Relaxed surfaces of NaKAg2N2O6F2 (Imm2)

Miller indices refer to the conventional cell with roughly a = 5.0 Å, b = 8.1 Å, c = 9.3 Å. A slab's termination, or an adsorbate's site, needn't be the most stable one. Unless it was free, the lattice is the bulk crystal's, which may come from another functional.

A (100) slab (10 Ag, 10 F, 5 K, 10 N, 5 Na and 30 O atoms), relaxed in r2SCAN with the first 18 atoms held:
70
Lattice="8.1918 0 0 0 9.4346 0 0 0 27.8253" pbc="T T F"
O 1.537 1.652 12.479
O 6.655 1.652 12.479
O 2.559 6.369 12.824
O 5.633 6.369 12.824
Na 0 0.047 13.913
K 4.096 1.157 13.913
F 4.096 3.726 13.913
Ag 1.77 3.886 13.913
Ag 6.421 3.886 13.913
F 0 5.321 13.913
N 2.445 6.961 13.913
N 5.747 6.961 13.913
O 2.204 8.211 13.913
O 5.988 8.211 13.913
O 2.559 6.369 15.001
O 5.633 6.369 15.001
O 1.537 1.652 15.346
O 6.655 1.652 15.346
O 2.356 6.727 7.682
O 5.836 6.727 7.682
N 2.235 7.389 8.704
N 5.957 7.389 8.704
O 2.015 8.637 8.67
O 6.177 8.637 8.67
K 4.096 1.151 8.933
Ag 2.108 4.389 8.851
Ag 6.084 4.389 8.851
F 0 4.872 8.928
F 4.096 3.657 9.468
Na 0 0.066 9.691
O 2.331 6.834 9.851
O 5.861 6.834 9.851
O 1.555 1.733 10.303
O 6.636 1.733 10.303
F 4.096 0.715 11.405
N 1.653 2.292 11.411
N 6.539 2.292 11.411
K 0 5.873 11.358
Ag 2.42 8.607 11.432
Ag 5.772 8.607 11.432
O 1.875 3.537 11.464
O 6.317 3.537 11.464
Na 4.096 4.575 11.72
F 0 8.483 11.661
Na 4.096 4.575 16.106
F 0 8.483 16.164
F 4.096 0.715 16.421
N 1.653 2.292 16.414
N 6.539 2.292 16.414
O 1.875 3.537 16.362
O 6.317 3.537 16.362
Ag 2.42 8.607 16.393
Ag 5.772 8.607 16.393
K 0 5.873 16.467
O 1.555 1.733 17.523
O 6.636 1.733 17.523
O 2.331 6.834 17.975
O 5.861 6.834 17.975
Na 0 0.066 18.134
F 4.096 3.657 18.357
K 4.096 1.151 18.892
F 0 4.872 18.897
Ag 2.108 4.389 18.974
Ag 6.084 4.389 18.974
N 2.235 7.389 19.122
N 5.957 7.389 19.122
O 2.015 8.637 19.156
O 6.177 8.637 19.156
O 2.356 6.727 20.143
O 5.836 6.727 20.143

A (130) slab (10 Ag, 10 F, 5 K, 10 N, 5 Na and 30 O atoms), relaxed in r2SCAN with the first 26 atoms held:
70
Lattice="9.4346 0 0 4.7173 8.6038 0 0 0 28.2791" pbc="T T F"
N 2.244 1.432 11.99
O 11.087 8.343 12.106
O 3.494 1.317 12.201
O 1.652 2.444 12.407
Ag 8.603 1.111 12.583
K 5.874 6.654 12.939
F 8.443 6.654 12.939
Ag 3.886 3.593 13.295
O 6.369 2.26 13.471
O 8.211 3.387 13.676
O 11.087 4.965 13.772
N 6.961 3.272 13.888
F 0.604 0.268 14.14
Na 4.764 0.268 14.14
N 11.678 5.868 14.391
O 6.369 4.175 14.507
O 3.494 5.753 14.603
O 11.087 6.88 14.809
Ag 8.603 5.547 14.984
F 3.726 2.486 15.34
K 10.591 2.486 15.34
Ag 13.321 8.029 15.696
O 6.369 6.696 15.872
O 8.211 7.823 16.078
O 6.369 0.797 16.174
N 6.961 7.708 16.289
O 1.333 1.963 8.498
Ag 3.114 0.224 8.641
O 5.961 7.467 8.778
O 5.37 5.378 8.893
N 1.918 2.903 9.09
N 6.216 6.257 9.118
F 5.183 0.268 9.314
O 3.158 2.806 9.307
O 10.74 3.919 9.461
Na 9.261 0.595 9.652
O 7.308 5.984 9.658
K 5.87 2.564 10.212
Ag 3.439 5.019 10.39
F 8.365 2.33 10.641
Ag 8.731 7.64 10.934
O 11.079 6.433 11.065
O 12.918 7.573 11.215
O 1.646 0.541 11.347
Na 9.312 4.168 11.508
N 11.677 7.456 11.469
F 5.227 4.535 11.719
O 8.227 1.86 16.439
Na 4.467 4.553 16.514
N 6.992 1.789 16.628
F 9.793 4.583 16.689
O 6.371 8.593 16.954
Ag 4.141 1.264 17.302
O 6.399 2.678 17.28
F 3.784 6.555 17.517
K 10.735 6.472 18.048
O 3.064 3.244 18.063
Ag 9.126 3.36 18.405
Na 4.638 8.163 18.715
F 5.406 0.126 19.127
O 8.092 5.766 19.245
N 2.783 3.24 19.3
F 8.668 1.493 19.44
N 6.889 5.88 19.547
O 6.129 4.916 19.634
Ag 7.983 8.601 19.615
O 11.385 4.037 19.747
O 6.418 7.058 19.79
K 6.324 2.238 20.057
O 3.349 2.398 20.056

A (011) slab (8 Ag, 8 F, 4 K, 8 N, 4 Na and 24 O atoms), relaxed in r2SCAN with the first 22 atoms held:
56
Lattice="6.7372 0 0 2.9606 9.3548 0 0 0 27.9311" pbc="T T F"
Ag 1.052 3.144 12.105
Ag 5.901 7.822 12.105
O 2.196 0.887 12.454
O 7.045 5.564 12.454
N 3.218 1.299 13.092
N 8.067 5.977 13.092
Na 4.816 4.664 13.285
Na 9.665 9.342 13.285
O 4.11 0.485 13.393
O 3.295 2.504 13.393
O 2.221 5.163 13.393
O 8.144 7.181 13.393
F 6.487 2.619 13.966
F 4.599 7.296 13.966
Ag 4.961 2.003 15.617
Ag 3.073 6.68 15.617
K 1.549 3.345 15.65
K 6.398 8.023 15.65
O 4.366 4.482 15.782
O 9.214 9.16 15.782
F 2.88 1.163 16.012
F 7.729 5.84 16.012
F 9.638 9.186 7.901
Ag 7.955 8.596 8.871
K 1.67 0.654 9.393
F 1.202 3.255 9.618
K 6.556 5.39 9.558
F 6.168 7.9 9.752
O 4.253 1.49 10.344
Ag 3.114 3.91 10.345
O 2.231 6.406 10.336
N 5.251 2.015 10.862
N 3.294 6.793 10.858
O 5.259 3.284 11.042
O 4.221 5.937 11.059
O 6.235 1.345 11.204
O 3.463 7.976 11.173
N 0.261 0.125 16.76
N 5.083 4.837 16.78
O 6.892 1.271 17.246
O 4.935 5.987 17.233
O 4.02 8.645 17.204
O 5.886 4.033 17.273
Ag 8.407 5.554 18.146
Ag 2.959 1.266 18.33
O 6.852 7.649 18.647
O 2.898 3.723 18.732
N 7.849 8.225 19.149
Na 4.518 7.686 19.338
O 4.862 0.094 19.384
O 8.878 7.551 19.393
N 3.887 3.985 19.531
Na 6.552 1.654 19.635
F 1.555 0.445 19.913
O 4.625 3.044 19.854
O 4.044 5.136 19.937

A (101) slab (12 Ag, 12 F, 6 K, 12 N, 6 Na and 36 O atoms), relaxed in r2SCAN with the first 30 atoms held:
84
Lattice="6.7372 0 0 3.5141 13.0082 0 0 0 28.905" pbc="T T F"
K 6.945 5.318 12.228
K 8.702 11.822 12.228
Na 1.921 1.471 12.751
Na 3.678 7.975 12.751
O 4.516 1.522 13.259
O 2.647 3.963 13.259
O 6.273 8.026 13.259
O 4.404 10.467 13.259
O 6.429 2.54 13.35
O 4.129 5.544 13.35
O 8.186 9.044 13.35
O 5.886 12.048 13.35
N 5.407 2.061 13.94
N 3.4 4.683 13.94
N 7.164 8.565 13.94
N 5.157 11.187 13.94
F 7.503 5.745 14.713
F 9.26 12.249 14.713
O 5.331 2.146 15.179
O 3.462 4.587 15.179
O 7.088 8.65 15.179
O 5.219 11.091 15.179
Ag 7.574 3.569 15.39
Ag 5.421 6.381 15.39
Ag 9.331 10.074 15.39
Ag 7.178 12.885 15.39
F 2.138 1.637 15.465
F 3.896 8.141 15.465
K 0.339 0.26 16.677
K 2.096 6.764 16.677
K 5.056 3.803 7.92
O 0.728 2.672 8.602
O 2.263 4.212 8.645
O 6.651 6.488 8.61
O 2.709 0.322 8.672
O 4.735 1.102 8.748
O 4.493 6.368 8.67
O 2.468 9.093 8.812
O 3.577 10.952 8.794
Na 0.373 0.251 9.034
Na 2.23 6.821 9.056
N 1.533 3.377 9.243
N 5.578 6.709 9.204
N 3.672 0.717 9.332
N 3.147 9.95 9.399
F 5.552 4.25 10.331
O 5.567 7.25 10.339
F 7.387 10.836 10.348
O 1.629 3.261 10.49
O 3.628 0.772 10.589
O 3.423 9.808 10.631
Ag 7.393 8.69 10.902
Ag 5.313 11.304 10.909
Ag 5.69 2.093 10.997
Ag 3.488 4.837 10.994
F 0.462 0.309 11.266
F 2.187 6.79 11.279
Na 5.363 9.286 16.991
Na 3.894 2.947 17.093
O 4.676 5.377 17.625
O 8.353 9.531 17.612
O 6.193 6.926 17.699
O 4.508 0.43 17.832
O 6.603 2.748 17.837
O 1.616 4.028 17.756
O 3.369 10.8 17.778
O 6.167 12.315 17.782
N 5.488 6.069 18.308
N 9.136 10.199 18.336
N 7.518 3.372 18.433
N 7.076 12.854 18.442
F 5.539 9.474 19.226
F 2.272 6.868 19.393
F 3.856 2.805 19.476
O 5.584 5.921 19.528
O 8.977 10.273 19.559
O 7.602 3.33 19.674
Ag 7.286 8.203 19.722
O 7.065 12.833 19.688
Ag 3.152 4.935 19.754
Ag 5.647 1.453 19.905
Ag 4.677 11.328 19.994
F 0.466 0.242 20.871
K 2.397 1.709 21.216
